Relaxed structures: Fd-3m C(100) on I4mm BaSrTi2O6(110) [perovskite (100)]

5 cells of C(100) on 1 of BaSrTi2O6(110), with [031] along [1-11]; the film is strained by −0.4% and −0.9% in the plane and +0.2% along its normal. The learned potential PET-MAD placed the film on the substrate, for up to three pairs of terminations. DFT then relaxed up to 6 Å on each side of the interface, with the rest of the substrate held and the rest of the film rigid, and the same atoms of each slab alone.

The strained slab of Fd-3m C(100) alone (C80H10), relaxed in r2SCAN+rVV10:
90
Lattice="5.5915 0 0 -0.0288 5.5914 0 0 0 28" pbc="T T F"
C 4.667 1.739 6.809
C 1.826 0.315 7.002
C 1.685 3.015 7.008
C 2.918 3.626 7.001
C 0.564 5.291 7.013
C 5.128 0.606 7.624
C 3.948 2.709 7.643
C 1.762 1.667 7.694
C 0.706 3.946 7.686
C 2.778 4.971 7.681
C 5.111 3.363 8.515
C 3.967 5.557 8.509
C 0.619 1.196 8.629
C 2.896 2.138 8.639
C 1.743 4.459 8.723
C 4.533 4.459 9.43
C 1.195 0.013 9.529
C 3.451 1.064 9.488
C 0.057 2.263 9.488
C 2.312 3.315 9.536
C 2.325 0.546 10.397
C 4.55 1.662 10.379
C 1.184 2.782 10.401
C 3.432 3.896 10.379
C 0.048 5.025 10.377
C 5.115 0.545 11.277
C 1.754 1.664 11.277
C 3.985 2.782 11.277
C 0.624 3.9 11.277
C 2.855 5.019 11.277
C 0.639 1.105 12.169
C 2.869 2.223 12.169
C 5.1 3.341 12.169
C 1.74 4.459 12.169
C 3.97 5.578 12.169
C 3.434 1.105 13.06
C 0.074 2.223 13.06
C 2.304 3.341 13.06
C 4.535 4.459 13.06
C 1.175 5.578 13.06
C 2.319 0.545 13.952
C 4.55 1.664 13.952
C 1.189 2.782 13.952
C 3.42 3.9 13.952
C 0.059 5.019 13.952
C 5.115 0.545 14.844
C 1.754 1.664 14.844
C 3.985 2.782 14.844
C 0.624 3.9 14.844
C 2.855 5.019 14.844
C 0.639 1.105 15.735
C 2.869 2.223 15.735
C 5.1 3.341 15.735
C 1.74 4.459 15.735
C 3.97 5.578 15.735
C 3.434 1.104 16.622
C 0.073 2.223 16.622
C 2.304 3.341 16.622
C 4.535 4.459 16.622
C 1.175 5.577 16.622
C 2.319 0.545 17.512
C 4.549 1.664 17.512
C 1.189 2.782 17.512
C 3.42 3.9 17.512
C 0.059 5.019 17.512
C 5.112 0.544 18.396
C 1.752 1.663 18.396
C 3.982 2.781 18.396
C 0.622 3.899 18.396
C 2.853 5.018 18.396
C 0.634 1.103 19.297
C 2.865 2.221 19.297
C 5.095 3.339 19.297
C 1.735 4.458 19.297
C 3.965 5.576 19.297
C 1.334 0.053 20.133
C 3.565 1.171 20.133
C 0.205 2.29 20.133
C 2.435 3.408 20.133
C 4.666 4.526 20.133
H 2.233 0.508 20.379
H 4.464 1.626 20.379
H 1.103 2.744 20.379
H 3.334 3.863 20.379
H 5.565 4.981 20.379
H 3.226 0.994 21.155
H 5.457 2.113 21.155
H 2.096 3.231 21.155
H 4.327 4.349 21.155
H 0.966 5.468 21.155
